Relaxed structures from a DFT study of these cases:
- Sn on In's site with added H near the interface of amorphous HfO2 on amorphous In3GaZn2O8
- Sn on In's site near the interface of amorphous HfO2 on amorphous In3GaZn2O8

They can include metastable forms and reference structures, such as a clean host or a free molecule. Learned potentials proposed many of the starting structures, and made any amorphous part.

A periodic cell (Ga10HHf40In29O160SnZn20, charge +2), relaxed in r2SCAN:
261
Lattice="11 0 0 0 11 0 0 0 26.6804" pbc="T T T"
O 4.342 5.76 0.335
In 1.716 9.258 0.258
O 5.049 0.042 0.52
Ga 0.835 4.094 0.746
O 3.468 8.277 0.727
In 9.633 1.846 0.949
O 10.506 5.406 0.92
Zn 5.035 1.906 1.077
O 0.399 7.801 1.134
O 7 5.322 1.42
Zn 6.898 7.405 1.415
O 7.405 9.665 1.469
O 8.847 7.355 1.59
In 9.595 9.405 1.787
In 1.879 0.97 1.942
O 0.572 2.623 1.917
In 4.856 9.525 1.945
O 0.678 10.238 1.892
O 1.935 5.068 1.985
In 3.645 6.531 2.113
Zn 7.197 0.462 2.189
In 8.872 5.277 2.339
O 3.549 2.184 2.415
Zn 5.893 4.146 2.417
Ga 0.719 6.464 2.408
O 9.21 0.423 2.472
O 6.405 2.305 2.495
O 9.132 3.217 2.777
O 5.382 7.631 2.76
O 3.114 10.432 2.92
Zn 3.005 3.823 3.285
O 2.097 7.351 3.311
O 4.589 5.037 3.47
O 5.775 10.749 3.51
O 10.496 5.928 3.675
In 1.512 9.27 3.667
Zn 4.224 0.883 3.807
Zn 7.713 2.454 3.945
O 10.244 9.106 3.897
In 10.97 3.413 3.984
O 0.647 1.31 4.277
O 7.881 5.642 4.253
In 9.92 0.147 4.495
In 5.773 6.591 4.641
In 9.227 7.393 4.664
O 1.837 3.957 4.791
O 7.991 0.729 4.942
O 7.275 8.112 4.909
In 6.628 9.977 5.263
O 3.478 1.367 5.475
O 3.83 6.928 5.642
O 7.029 3.13 5.677
O 9.779 3.696 5.665
O 1.829 9.368 5.73
Ga 8.084 4.676 5.867
In 1.519 1.154 6.201
In 2.583 5.301 6.179
O 4.748 9.734 6.328
O 6.301 5.543 6.373
Ga 3.341 8.503 6.438
O 10.635 0.029 6.522
O 9.891 7.907 6.579
Zn 5.463 3.63 6.798
Ga 4.242 0.439 6.871
In 7.608 1.463 6.933
Zn 0.299 9.17 6.947
O 7.446 10.385 7.168
O 5.543 1.601 7.42
O 3.802 4.248 7.461
O 8.782 5.298 7.517
O 1.001 5.527 7.482
In 10.573 3.969 7.667
O 2.723 0.292 7.898
O 0.836 2.231 7.926
Ga 9.15 7.028 7.965
O 9.052 2.341 8.09
Zn 6.323 6.115 8.165
O 2.798 8.099 8.157
In 10.301 0.612 8.528
O 7.523 7.558 8.802
O 6.297 4.196 8.854
Zn 1.489 6.723 8.926
O 0.403 9.714 8.894
In 6.959 9.658 8.999
Zn 2.137 1.864 9.335
Zn 5.4 1.291 9.402
O 10.423 7.065 9.354
In 2.567 9.743 9.446
In 4.291 4.412 9.5
O 5.007 10.324 9.628
O 7.252 1.299 9.735
In 7.996 3.395 9.746
O 8.908 10.061 9.732
O 10.048 4.232 9.815
O 3.965 2.404 9.883
O 5.177 6.61 9.859
O 2.699 5.575 10.216
Ga 10.285 8.845 10.203
O 10.436 1.155 10.51
O 1.732 7.921 10.646
O 2.36 0.351 10.742
Ga 9.791 5.884 10.797
In 6.979 7.007 11.022
Sn 3.675 7.148 11.147
In 8.518 0.635 11.245
O 1.639 2.881 11.176
O 7.998 5.228 11.179
O 9.079 7.654 11.347
O 6.616 9.101 11.291
In 10.601 2.992 11.608
Ga 5.069 10.187 11.588
O 3.646 9.058 11.731
Zn 0.78 0.337 11.824
O 8.507 2.695 11.795
In 3.561 1.913 11.936
O 10.867 9.559 11.945
H 7.256 9.57 11.955
O 4.048 4.039 12.1
In 2.014 4.709 12.085
O 5.441 0.902 12.232
O 10.881 5.235 12.176
O 5.354 6.749 12.512
In 1.412 8.319 12.749
Zn 8.028 4.195 12.936
O 7.981 10.467 12.868
O 2.685 6.555 12.988
O 10.818 1.414 13.146
In 9.242 8.708 13.176
Ga 4.941 5.086 13.285
O 2.622 0.95 13.548
O 5.243 9.868 13.714
O 6.369 4.094 13.804
O 1.225 3.883 13.935
O 10.802 7.468 13.853
O 7.735 7.616 14.019
Zn 5.887 8.043 13.995
Hf 6.341 0.454 14.252
O 9.214 4.528 14.41
Hf 10.979 5.534 14.389
Zn 3.398 10.342 14.358
O 2.304 8.705 14.622
Hf 1.216 1.984 14.691
Zn 9.851 0.684 14.766
O 4.3 5.305 15.017
O 5.16 1.916 15.098
O 8.102 0.416 15.294
Hf 3.172 7.02 15.437
O 0.539 10.886 15.363
Zn 8.258 6.682 15.584
O 10.472 2.389 15.669
O 4.947 7.982 15.684
Hf 5.802 3.89 15.791
O 1.497 5.91 15.79
O 2.466 2.343 16.227
O 9.995 5.934 16.232
O 5.913 10.794 16.205
O 7.478 2.771 16.33
O 3.145 10.677 16.291
Hf 9.258 3.82 16.439
O 6.92 5.446 16.392
Hf 1.383 9.716 16.726
Hf 4.341 1.183 16.887
O 7.665 7.952 17.029
Hf 5.841 8.945 17.232
Hf 7.79 0.893 17.287
O 2.532 7.83 17.271
O 4.638 3.401 17.352
O 10.825 8.273 17.368
O 0.149 4.112 17.569
Hf 0.638 6.379 17.646
O 9.495 10.687 17.617
Hf 2.036 3.311 17.91
O 9.232 2.086 18.212
O 8.632 4.65 18.191
O 5.971 1.287 18.323
Hf 9.065 8.808 18.331
Hf 7.084 6.023 18.364
O 5.334 7.407 18.445
O 4.515 9.932 18.522
O 7.25 10.034 18.524
O 1.295 10.678 18.474
O 3.365 1.868 18.681
O 2.187 5.189 18.692
O 0.894 2.145 19.111
Hf 10.48 0.577 19.224
O 5.984 4.818 19.345
Hf 10.055 3.689 19.432
Hf 3.642 8.175 19.428
Hf 5.245 3.004 19.464
O 10.689 5.885 19.483
O 8.359 7.2 19.484
O 1.524 7.742 19.749
O 10.026 9.507 19.977
Hf 5.919 10.732 20.05
Hf 2.502 0.692 20.12
O 6.832 2.441 20.515
Hf 1.541 5.795 20.636
O 3.645 6.569 20.648
O 4.524 1.055 20.736
O 9.821 1.959 20.685
O 8.709 4.518 20.711
O 2.725 9.734 20.752
O 5.083 9.055 20.912
O 0.629 0.202 21.001
O 0.485 4.008 21.026
O 4.285 3.701 21.143
Hf 9.302 6.357 21.147
Hf 0.71 9.088 21.199
O 7.347 10.672 21.39
O 2.293 1.944 21.728
O 0.111 6.994 21.866
Hf 7.503 3.493 22.001
Hf 0.303 2.158 22.088
O 8.037 7.621 22.089
Hf 4.404 5.505 22.231
O 6.418 5.209 22.386
O 2.262 5.651 22.53
Hf 3.907 9.154 22.616
Hf 4.154 2.168 22.664
Hf 8.214 9.533 22.671
O 1.966 8.576 22.827
O 10.229 9.41 22.792
O 4.201 0.053 23.121
O 8.867 5.371 23.072
O 6.198 2.372 23.257
O 8.918 2.614 23.269
O 4.801 7.381 23.274
O 4.037 4.066 23.632
O 0.602 0.687 23.718
O 0.446 3.27 23.811
Hf 7.266 6.593 23.804
Hf 1.354 6.874 23.829
O 7.276 8.651 24.265
O 8.619 10.923 24.259
Hf 9.732 4.218 24.543
O 3.217 1.852 24.566
Hf 7.531 1.71 24.679
Hf 10.515 10.26 24.691
O 6.138 0.197 24.927
O 10.936 5.918 24.908
O 3.746 9.213 24.859
O 5.76 5.808 24.999
O 2.805 6.31 25.052
O 0.585 8.509 25.239
Hf 4.129 0.136 25.267
Hf 1.176 1.911 25.262
O 8.05 3.517 25.482
O 8.412 6.267 25.49
Hf 3.858 4.329 25.604
Hf 4.488 7.391 25.594
Hf 7.289 9.893 26.067
O 10.842 0.584 26.195
O 10.604 3.141 26.198
O 9.293 9.157 26.218
O 2.175 3.512 26.296
Zn 6.771 4.697 26.297
O 5.299 3.171 26.356
Hf 10.033 7.121 26.357
O 2.377 0.317 26.503
O 6.035 8.309 26.556
O 7.926 0.974 26.653

A periodic cell (Ga10HHf40In29O160SnZn20, charge +2), relaxed in HSE06:
261
Lattice="11 0 0 0 11 0 0 0 26.6804" pbc="T T T"
O 5.235 3.377 0.009
O 4.332 5.869 0.335
In 1.717 9.261 0.254
O 5.033 0.026 0.529
O 3.48 8.334 0.737
Ga 0.824 4.093 0.755
O 10.495 5.406 0.929
In 9.644 1.845 0.954
Zn 4.986 1.839 1.129
O 0.439 7.781 1.11
O 7.052 5.394 1.404
Zn 6.916 7.457 1.423
O 7.423 9.686 1.454
O 8.881 7.393 1.596
In 9.591 9.432 1.787
In 1.87 0.954 1.933
O 0.579 2.608 1.918
O 0.67 10.226 1.884
O 1.937 5.076 1.97
In 4.825 9.545 1.978
Zn 5.78 4.129 2.06
In 3.645 6.571 2.124
Zn 7.194 0.472 2.185
In 8.877 5.279 2.356
Ga 0.722 6.459 2.398
O 9.218 0.436 2.477
O 3.514 2.151 2.462
O 6.423 2.305 2.462
O 9.153 3.228 2.805
O 5.38 7.661 2.767
O 3.073 10.421 2.96
Zn 3.026 3.849 3.268
O 4.631 5.03 3.348
O 2.094 7.364 3.298
O 5.754 10.754 3.514
O 10.493 5.97 3.666
In 1.47 9.257 3.661
Zn 4.181 0.861 3.858
Zn 7.664 2.466 3.931
O 10.241 9.136 3.908
In 10.979 3.395 3.997
O 0.622 1.321 4.336
O 7.917 5.639 4.267
In 9.907 0.166 4.508
In 5.816 6.513 4.577
In 9.229 7.404 4.653
O 1.838 4 4.762
O 7.273 8.093 4.873
O 7.981 0.7 4.95
In 6.639 9.953 5.24
O 3.438 1.358 5.523
O 3.845 6.868 5.612
O 7.064 3.095 5.698
O 9.823 3.718 5.684
O 1.807 9.246 5.738
Ga 8.106 4.644 5.856
In 2.568 5.273 6.196
O 4.729 9.758 6.221
In 1.5 1.144 6.252
O 6.297 5.492 6.331
Ga 3.394 8.495 6.271
O 10.635 0.013 6.545
O 9.894 7.871 6.566
Zn 5.466 3.606 6.792
Ga 4.233 0.421 6.896
In 7.591 1.417 6.948
Zn 0.266 9.161 6.954
O 7.356 10.357 7.179
O 5.528 1.598 7.418
O 3.815 4.268 7.467
O 8.762 5.278 7.512
O 1.022 5.493 7.536
In 10.548 3.938 7.691
O 2.715 0.222 7.904
O 0.829 2.217 7.954
Ga 9.16 7.001 7.955
O 9.04 2.298 8.086
Zn 6.435 6.021 8.137
O 3.123 8.079 8.14
H 3.915 7.616 8.472
In 10.295 0.574 8.557
O 7.531 7.519 8.755
O 6.294 4.173 8.886
O 0.5 9.651 8.886
In 6.968 9.629 9.037
Zn 1.395 6.54 9.103
O 10.417 7.024 9.349
Zn 5.377 1.267 9.412
Zn 2.105 1.884 9.396
In 4.288 4.403 9.497
In 2.66 9.768 9.536
O 8.976 10.056 9.636
O 4.964 10.332 9.595
O 7.24 1.262 9.731
In 7.984 3.345 9.758
O 9.997 4.222 9.812
O 5.077 6.656 9.78
O 3.958 2.41 9.906
Ga 10.308 8.828 10.168
O 2.71 5.522 10.285
O 10.374 1.133 10.525
O 1.794 7.897 10.594
O 2.329 0.377 10.771
Ga 9.729 5.866 10.819
In 6.943 7.06 10.971
O 6.716 9.103 11.142
In 8.446 0.565 11.249
O 1.598 2.875 11.178
O 7.933 5.262 11.176
Sn 3.675 7.119 11.214
O 9.095 7.646 11.293
In 10.568 2.969 11.605
O 3.707 9.058 11.644
Ga 5.229 10.103 11.597
Zn 0.734 0.329 11.824
O 8.48 2.688 11.774
O 10.876 9.528 11.897
In 3.585 1.852 11.952
In 2.01 4.644 12.145
O 5.476 0.864 12.23
O 4.024 3.981 12.163
O 10.862 5.211 12.158
O 5.325 6.702 12.489
In 1.325 8.263 12.745
Zn 7.999 4.187 12.924
O 2.635 6.546 12.979
O 10.829 1.433 13.145
In 9.112 8.741 13.069
O 8.168 10.659 13.053
Ga 4.932 5.049 13.307
O 2.633 0.962 13.574
O 5.271 9.845 13.694
O 6.365 4.092 13.841
O 10.697 7.47 13.8
O 1.183 3.881 13.96
O 7.715 7.612 14.015
Zn 5.876 8.018 13.993
Hf 6.368 0.433 14.276
Zn 3.402 10.327 14.342
O 9.19 4.529 14.408
Hf 10.937 5.544 14.364
O 2.289 8.7 14.559
Zn 9.778 0.67 14.691
Hf 1.179 1.956 14.709
O 4.286 5.318 15.022
O 5.195 1.916 15.123
O 8.069 0.448 15.414
Hf 3.146 7.035 15.423
O 0.499 10.898 15.377
Zn 8.249 6.706 15.587
O 10.431 2.382 15.659
O 4.925 7.981 15.685
Hf 5.799 3.898 15.823
O 1.465 5.935 15.751
O 2.448 2.326 16.239
O 9.987 5.937 16.219
O 5.854 10.766 16.201
O 3.118 10.67 16.286
O 7.466 2.811 16.401
Hf 9.262 3.827 16.439
O 6.91 5.466 16.407
Hf 1.358 9.737 16.738
Hf 4.323 1.18 16.876
O 7.663 7.959 17.054
O 2.474 7.834 17.233
Hf 5.832 8.943 17.231
Hf 7.794 0.93 17.349
O 4.599 3.4 17.358
O 10.802 8.279 17.389
O 0.161 4.121 17.562
Hf 0.629 6.383 17.614
O 9.488 10.706 17.684
Hf 2.053 3.319 17.909
O 9.256 2.11 18.234
O 8.659 4.678 18.197
O 5.947 1.286 18.336
Hf 7.097 6.025 18.369
Hf 9.058 8.824 18.359
O 5.33 7.41 18.455
O 4.511 9.92 18.538
O 7.233 10.043 18.53
O 1.292 10.693 18.491
O 3.367 1.873 18.693
O 2.184 5.206 18.682
O 0.909 2.168 19.128
Hf 10.496 0.597 19.247
O 5.989 4.801 19.315
Hf 10.077 3.709 19.432
Hf 5.24 3 19.475
O 10.711 5.906 19.489
O 8.366 7.208 19.5
Hf 3.676 8.178 19.469
O 1.566 7.764 19.782
O 10.036 9.511 20.008
Hf 5.906 10.73 20.047
Hf 2.507 0.712 20.137
O 6.835 2.452 20.522
Hf 1.559 5.813 20.629
O 9.841 1.981 20.696
O 8.723 4.529 20.713
O 3.663 6.553 20.668
O 4.528 1.063 20.75
O 2.736 9.761 20.781
O 5.078 9.047 20.922
O 0.641 0.223 21.016
O 0.494 4.029 21.033
Hf 9.326 6.362 21.141
O 4.318 3.707 21.181
Hf 0.728 9.102 21.206
O 7.339 10.659 21.384
O 2.312 1.961 21.751
O 0.132 7.001 21.874
Hf 7.508 3.513 21.995
Hf 0.319 2.185 22.091
O 8.065 7.627 22.091
Hf 4.404 5.508 22.271
O 6.426 5.231 22.388
O 2.269 5.646 22.537
Hf 3.908 9.17 22.628
Hf 4.173 2.178 22.688
Hf 8.242 9.539 22.652
O 1.979 8.574 22.834
O 10.255 9.42 22.802
O 4.217 0.065 23.14
O 8.871 5.38 23.072
O 6.222 2.383 23.271
O 8.934 2.634 23.261
O 4.815 7.405 23.28
O 0.62 0.709 23.728
O 4.069 4.064 23.684
O 0.448 3.283 23.825
Hf 7.274 6.614 23.784
Hf 1.361 6.876 23.823
O 7.305 8.67 24.247
O 8.64 10.922 24.243
Hf 9.736 4.235 24.545
O 3.25 1.857 24.608
Hf 7.577 1.706 24.656
Hf 10.539 10.272 24.689
O 10.942 5.935 24.916
O 3.732 9.225 24.854
O 6.149 0.23 24.954
O 5.761 5.835 24.997
O 2.828 6.316 25.042
O 0.602 8.526 25.241
Hf 4.136 0.132 25.276
Hf 1.186 1.931 25.267
O 8.038 3.518 25.461
O 8.422 6.264 25.481
Hf 3.85 4.404 25.647
Hf 4.504 7.433 25.598
Hf 7.319 9.906 26.053
O 10.86 0.601 26.193
O 10.595 3.147 26.206
O 9.317 9.169 26.215
O 2.163 3.55 26.285
Zn 6.878 4.817 26.258
Hf 10.044 7.135 26.372
O 2.381 0.317 26.519
O 6.066 8.331 26.529
O 7.968 0.98 26.627

A periodic cell (Ga10HHf40In29O160SnZn20, charge +2), relaxed in HSE06:
261
Lattice="11 0 0 0 11 0 0 0 26.6804" pbc="T T T"
O 4.321 5.813 0.335
In 1.702 9.254 0.257
O 5.024 0.056 0.539
O 3.459 8.306 0.727
Ga 0.813 4.094 0.758
O 10.492 5.412 0.932
In 9.63 1.84 0.952
Zn 5.005 1.903 1.106
O 0.398 7.799 1.128
O 7.016 5.342 1.415
Zn 6.886 7.419 1.413
O 7.403 9.678 1.46
O 8.842 7.372 1.586
In 9.571 9.421 1.783
In 1.872 0.965 1.894
O 0.566 2.61 1.919
In 4.828 9.533 1.948
O 0.651 10.244 1.876
O 1.916 5.079 1.986
In 3.63 6.553 2.114
Zn 7.172 0.459 2.197
Zn 5.874 4.141 2.333
In 8.865 5.282 2.348
O 3.513 2.174 2.434
Ga 0.702 6.469 2.408
O 9.188 0.434 2.481
O 6.395 2.3 2.514
O 9.128 3.227 2.79
O 5.362 7.646 2.763
O 3.075 10.432 2.898
Zn 2.989 3.843 3.272
O 2.08 7.378 3.285
O 4.588 5.037 3.416
O 5.738 10.732 3.526
In 1.471 9.28 3.632
O 10.466 5.968 3.669
Zn 4.175 0.864 3.812
O 10.207 9.118 3.888
Zn 7.699 2.437 3.964
In 10.956 3.391 3.989
O 0.578 1.314 4.304
O 7.864 5.638 4.258
In 9.879 0.138 4.502
In 5.76 6.55 4.622
In 9.196 7.401 4.656
O 1.819 3.962 4.782
O 7.24 8.09 4.919
O 7.959 0.685 4.971
In 6.58 9.944 5.272
O 3.413 1.33 5.485
O 3.797 6.855 5.604
O 7.023 3.093 5.708
O 9.761 3.697 5.65
O 1.804 9.376 5.684
Ga 8.055 4.65 5.853
In 1.469 1.135 6.19
In 2.577 5.234 6.222
Ga 3.3 8.449 6.337
O 4.67 9.72 6.291
O 6.253 5.496 6.361
O 10.616 0.012 6.531
O 9.895 7.879 6.557
Ga 4.205 0.42 6.863
Zn 5.45 3.609 6.852
Zn 0.289 9.152 6.924
In 7.561 1.414 6.959
O 7.313 10.353 7.199
O 5.498 1.576 7.424
O 3.762 4.188 7.546
O 8.759 5.291 7.489
O 0.995 5.464 7.499
In 10.52 3.957 7.642
O 0.802 2.247 7.881
O 2.711 0.376 7.961
Ga 9.182 7.001 7.953
O 2.737 8.058 8.045
O 9.024 2.294 8.081
Zn 6.388 6.063 8.159
In 10.275 0.583 8.531
O 7.552 7.507 8.766
O 6.298 4.167 8.87
Zn 1.522 6.682 8.93
O 0.436 9.709 8.876
In 6.942 9.575 9.039
Zn 2.188 2.155 9.197
O 10.472 7.044 9.333
In 2.596 9.718 9.283
Zn 5.359 1.195 9.399
In 4.333 4.43 9.571
O 8.942 10.061 9.643
O 4.924 10.263 9.649
O 7.218 1.276 9.731
In 7.985 3.349 9.756
O 10.014 4.205 9.784
O 3.973 2.378 9.932
O 5.159 6.575 9.893
Ga 10.279 8.831 10.159
O 2.703 5.573 10.251
O 10.407 1.11 10.509
O 1.89 8.012 10.635
Ga 9.775 5.853 10.778
O 2.434 0.02 10.999
In 6.978 7.027 11.032
O 1.654 2.785 11.104
In 8.436 0.559 11.229
O 7.979 5.231 11.171
Sn 3.7 7.17 11.206
O 6.752 9.083 11.159
O 9.113 7.617 11.284
H 2.873 10.304 11.53
In 10.598 2.954 11.571
Ga 5.295 10.088 11.646
Zn 0.678 0.299 11.815
O 8.511 2.666 11.761
O 3.79 9.053 11.93
O 10.862 9.498 11.899
In 3.659 1.903 11.992
O 4.061 4.022 12.1
In 2.019 4.643 12.058
O 10.893 5.173 12.122
O 5.514 0.864 12.232
O 5.348 6.727 12.532
In 1.337 8.241 12.76
Zn 8.021 4.164 12.918
O 2.648 6.524 12.959
O 8.206 10.669 13.047
O 10.874 1.447 13.133
In 9.123 8.732 13.063
Ga 4.942 5.072 13.302
O 2.708 0.963 13.572
O 6.367 4.079 13.811
O 10.708 7.426 13.781
O 5.379 9.875 13.775
O 1.249 3.862 13.894
O 7.74 7.592 14.004
Zn 5.9 8.016 14.022
Hf 6.431 0.467 14.3
Hf 10.971 5.506 14.345
O 9.222 4.498 14.389
Zn 3.468 10.298 14.352
O 2.288 8.698 14.58
Zn 9.828 0.686 14.695
Hf 1.237 1.954 14.697
O 4.302 5.31 15.02
O 5.202 1.921 15.117
O 8.131 0.433 15.421
Hf 3.153 7.025 15.424
O 0.545 10.908 15.36
O 10.495 2.404 15.644
Zn 8.28 6.707 15.588
O 1.484 5.904 15.745
O 4.923 7.992 15.697
Hf 5.82 3.898 15.808
O 2.478 2.344 16.238
O 10.008 5.919 16.198
O 5.922 10.813 16.246
O 3.158 10.671 16.284
O 7.487 2.795 16.371
Hf 9.282 3.815 16.435
O 6.926 5.467 16.393
Hf 1.389 9.733 16.726
Hf 4.351 1.194 16.886
O 7.673 7.965 17.044
O 2.474 7.822 17.224
Hf 5.844 8.954 17.239
Hf 7.801 0.916 17.352
O 4.646 3.395 17.355
O 10.812 8.277 17.373
O 0.165 4.121 17.57
Hf 0.634 6.378 17.603
O 9.497 10.704 17.684
Hf 2.051 3.32 17.912
O 9.27 2.114 18.218
O 8.664 4.679 18.183
O 5.964 1.291 18.359
Hf 7.104 6.029 18.361
Hf 9.072 8.822 18.356
O 5.345 7.422 18.459
O 4.521 9.928 18.544
O 7.247 10.037 18.547
O 1.307 10.694 18.478
O 3.379 1.886 18.693
O 2.188 5.206 18.676
O 0.918 2.163 19.126
Hf 10.507 0.597 19.241
O 5.999 4.814 19.318
Hf 10.073 3.713 19.433
Hf 5.254 3.011 19.479
O 10.714 5.916 19.479
O 8.366 7.211 19.497
Hf 3.689 8.187 19.486
O 1.577 7.774 19.787
O 10.049 9.51 20
Hf 2.513 0.715 20.132
Hf 5.913 10.736 20.057
O 6.841 2.46 20.532
Hf 1.558 5.82 20.623
O 9.843 1.982 20.69
O 8.717 4.535 20.707
O 3.667 6.547 20.655
O 4.528 1.065 20.754
O 2.74 9.767 20.788
O 5.078 9.05 20.933
O 0.645 0.224 21.009
O 0.493 4.034 21.025
Hf 9.32 6.367 21.143
O 4.315 3.711 21.171
Hf 0.728 9.106 21.21
O 7.338 10.662 21.398
O 2.307 1.966 21.741
O 0.126 7.009 21.869
Hf 7.51 3.52 22.008
Hf 0.319 2.187 22.087
O 8.061 7.624 22.101
Hf 4.401 5.514 22.262
O 6.419 5.232 22.398
O 2.264 5.663 22.528
Hf 3.902 9.178 22.643
Hf 4.165 2.183 22.682
Hf 8.227 9.536 22.669
O 1.971 8.586 22.845
O 10.239 9.423 22.803
O 4.209 0.074 23.144
O 8.866 5.37 23.067
O 6.209 2.39 23.27
O 8.916 2.632 23.276
O 4.794 7.402 23.285
O 0.599 0.709 23.721
O 4.041 4.071 23.66
O 0.435 3.287 23.821
Hf 7.273 6.602 23.802
Hf 1.349 6.881 23.821
O 7.292 8.658 24.264
O 8.622 10.922 24.258
O 3.219 1.863 24.591
Hf 9.719 4.239 24.557
Hf 7.549 1.713 24.67
Hf 10.523 10.275 24.692
O 10.937 5.934 24.917
O 3.744 9.232 24.861
O 6.139 0.217 24.951
O 5.758 5.834 25.004
O 2.808 6.322 25.043
O 0.586 8.525 25.245
Hf 4.128 0.148 25.28
Hf 1.166 1.935 25.258
O 8.035 3.519 25.478
O 8.425 6.251 25.48
Hf 3.833 4.368 25.625
Hf 4.486 7.414 25.594
Hf 7.3 9.902 26.06
O 10.841 0.607 26.191
O 10.586 3.15 26.209
O 9.301 9.167 26.221
O 2.153 3.532 26.302
Zn 6.774 4.719 26.287
Hf 10.029 7.131 26.367
O 2.363 0.309 26.503
O 5.255 3.258 26.471
O 6.034 8.332 26.548
O 7.942 0.98 26.643
